Relaxed structures: ZnO/Mg0.25Cd0.25Zn0.5O on ZnO(0001)

Each layer is strained to the substrate's lattice, and an alloy is one quasirandom cell.

Bulk Mg0.25Cd0.25Zn0.5O, strained in its (0001) plane (4 Cd, 4 Mg, 16 O and 8 Zn atoms), relaxed in r2SCAN+rVV10:
32
Lattice="6.456 0 0 -3.228 5.5911 0 0 0 10.9949" pbc="T T T"
O 3.4 3.812 0.417
O 4.969 0.977 0.52
O 1.55 0.856 0.648
O -0.061 3.673 0.914
Mg 0.024 1.819 1.386
Cd 3.263 1.908 1.432
Mg -1.62 4.661 1.41
Cd 1.744 4.664 1.519
O -0.028 1.818 3.391
O -1.684 4.629 3.393
O 3.213 1.861 3.597
O 1.618 4.628 3.666
Zn 1.574 0.888 4.13
Zn -0.063 3.693 4.097
Zn 4.845 0.931 4.207
Zn 3.248 3.711 4.285
O 1.7 0.875 6.067
O 4.73 0.892 6.14
O -0.04 3.84 6.056
O 3.216 3.682 6.242
Zn -1.634 4.675 6.826
Zn 1.585 4.656 6.802
Mg 3.199 1.816 6.87
Cd 0.008 1.873 6.95
O 1.695 4.732 8.77
O -1.704 4.758 8.774
O 3.206 1.872 8.867
O 0.021 1.8 9.081
Mg 3.232 3.759 9.467
Zn 4.807 0.935 9.57
Zn 1.647 0.921 9.668
Cd -0.012 3.844 9.761

A superlattice of the two layers (6 Cd, 6 Mg, 48 O and 36 Zn atoms), relaxed in r2SCAN:
96
Lattice="6.456 0 0 -3.228 5.5911 0 0 0 32.1314" pbc="T T T"
O 1.566 0.896 0.601
O -0.055 3.685 0.575
O 4.815 0.91 0.655
O 3.203 3.701 0.678
Zn -0.028 1.843 1.286
Zn 3.18 1.823 1.27
Zn -1.632 4.635 1.287
Zn 1.556 4.621 1.252
O -0.022 1.845 3.246
O 3.197 1.837 3.237
O -1.634 4.64 3.247
O 1.58 4.635 3.225
Zn 1.589 0.911 3.9
Zn 4.815 0.907 3.877
Zn -0.023 3.707 3.9
Zn 3.197 3.706 3.871
O 4.827 0.908 5.844
O 3.212 3.705 5.84
O 1.6 0.91 5.861
O -0.013 3.706 5.861
Zn -0.019 1.839 6.501
Zn 3.218 1.843 6.499
Zn -1.633 4.634 6.5
Zn 1.604 4.637 6.502
O -0.001 1.838 8.466
O 3.234 1.844 8.465
O -1.615 4.633 8.465
O 1.62 4.638 8.468
Zn 1.618 0.908 9.105
Zn 4.844 0.909 9.126
Zn 0.004 3.703 9.108
Zn 3.23 3.703 9.127
O 1.633 0.922 11.068
O 4.859 0.919 11.093
O 0.019 3.717 11.071
O 3.245 3.713 11.095
Zn 3.239 1.845 11.74
Zn 0.026 1.857 11.723
Zn 1.625 4.643 11.737
Zn -1.588 4.654 11.722
O 0.039 1.875 13.683
O 3.232 1.854 13.709
O -1.574 4.672 13.683
O 1.619 4.654 13.706
Zn 4.874 0.941 14.309
Zn 3.258 3.736 14.297
Zn 1.621 0.926 14.387
Zn 0.01 3.723 14.384
O 5.001 1.021 16.243
O 3.386 3.819 16.229
O 1.536 0.89 16.356
O -0.073 3.685 16.357
Mg 0.038 1.888 17.048
Mg -1.579 4.681 17.036
Cd 3.266 1.89 17.138
Cd 1.659 4.677 17.144
O -1.617 4.671 19.035
O 0.011 1.888 19.056
O 3.248 1.9 19.306
O 1.65 4.677 19.317
Zn 1.602 0.926 19.781
Zn -0.021 3.745 19.784
Zn 4.891 0.974 19.861
Zn 3.29 3.77 19.906
O 1.723 0.908 21.729
O -0.011 3.879 21.741
O 4.759 0.931 21.805
O 3.248 3.724 21.882
Zn 1.624 4.693 22.446
Mg 3.223 1.861 22.496
Zn -1.613 4.711 22.483
Cd 0.037 1.905 22.608
O 1.717 4.747 24.426
O -1.699 4.774 24.438
O 3.213 1.897 24.502
O 0.028 1.821 24.747
Mg 3.245 3.772 25.121
Zn 4.809 0.953 25.198
Zn 1.66 0.941 25.301
Cd 0.004 3.868 25.398
O 3.387 3.809 27.07
O 4.945 0.974 27.154
O 1.538 0.854 27.287
O -0.082 3.67 27.555
Mg 0.005 1.815 27.988
Mg -1.632 4.664 28.041
Cd 3.246 1.901 28.07
Cd 1.719 4.663 28.143
O -0.047 1.794 29.995
O -1.686 4.625 30.026
O 3.193 1.834 30.248
O 1.58 4.617 30.302
Zn -0.087 3.653 30.721
Zn 1.544 0.881 30.764
Zn 4.837 0.918 30.83
Zn 3.228 3.704 30.861

A superlattice of the two layers (5 Cd, 5 Mg, 48 O and 38 Zn atoms), relaxed in r2SCAN:
96
Lattice="6.456 0 0 -3.228 5.5911 0 0 0 32.1314" pbc="T T T"
O 3.193 1.827 0.548
O -1.636 4.639 0.576
O 1.574 4.633 0.554
O -0.028 1.84 0.844
Zn 3.193 3.695 1.219
Zn 1.624 0.889 1.316
Zn 4.772 0.885 1.295
Zn -0.027 3.746 1.312
O 3.198 3.703 3.204
O 1.599 0.901 3.278
O 4.798 0.9 3.264
O -0.029 3.722 3.276
Zn -0.032 1.841 3.883
Zn 3.201 1.855 3.917
Zn -1.657 4.629 3.917
Zn 1.599 4.631 3.915
O -0.028 1.843 5.864
O 3.202 1.848 5.884
O -1.645 4.636 5.885
O 1.593 4.636 5.883
Zn 1.583 0.914 6.529
Zn 4.818 0.913 6.531
Zn -0.026 3.704 6.529
Zn 3.202 3.706 6.548
O 1.596 0.914 8.501
O 4.826 0.914 8.502
O -0.017 3.708 8.5
O 3.21 3.709 8.516
Zn -0.017 1.846 9.158
Zn 3.211 1.842 9.159
Zn -1.628 4.643 9.158
Zn 1.593 4.643 9.159
O -0.001 1.86 11.127
O 3.226 1.855 11.128
O -1.612 4.656 11.126
O 1.608 4.656 11.127
Zn 1.611 0.928 11.784
Zn 4.844 0.928 11.782
Zn -0.002 3.722 11.787
Zn 3.227 3.723 11.766
O 3.239 3.74 13.734
O 1.622 0.945 13.755
O 4.857 0.944 13.753
O 0.012 3.739 13.757
Zn 0.011 1.878 14.42
Zn 3.242 1.883 14.396
Zn -1.61 4.669 14.401
Zn 1.634 4.67 14.403
O 0.011 1.884 16.396
O 3.244 1.898 16.362
O -1.616 4.669 16.37
O 1.643 4.672 16.373
Zn 1.641 0.945 17.008
Zn 4.841 0.944 17.024
Zn 0.013 3.763 17.015
Zn 3.242 3.742 17.07
O 1.752 0.916 18.956
O 4.743 0.914 18.977
O 0.02 3.883 18.972
O 3.247 3.716 19.061
Mg 3.241 1.865 19.728
Zn -1.607 4.704 19.672
Zn 1.646 4.696 19.682
Cd 0.026 1.885 19.782
O -1.684 4.771 21.64
O 3.236 1.9 21.733
O 1.735 4.753 21.66
O 0.042 1.816 21.934
Mg 3.265 3.776 22.346
Zn 4.831 0.958 22.437
Zn 1.67 0.94 22.509
Cd 0.014 3.855 22.609
O 3.411 3.815 24.293
O 4.972 0.988 24.396
O 1.555 0.865 24.508
O -0.06 3.676 24.777
Mg 0.03 1.825 25.239
Cd 3.263 1.911 25.302
Mg -1.612 4.672 25.263
Cd 1.742 4.666 25.366
O -0.026 1.809 27.26
O -1.679 4.629 27.254
O 3.21 1.854 27.484
O 1.614 4.623 27.528
Zn 1.571 0.878 28.006
Zn -0.065 3.686 27.952
Zn 4.846 0.919 28.071
Zn 3.247 3.716 28.133
O -0.053 3.82 29.925
O 1.685 0.846 29.962
O 4.72 0.866 30.018
O 3.206 3.685 30.106
Mg 3.192 1.818 30.7
Zn -1.64 4.642 30.721
Zn 1.569 4.63 30.681
Cd -0.01 1.857 30.817
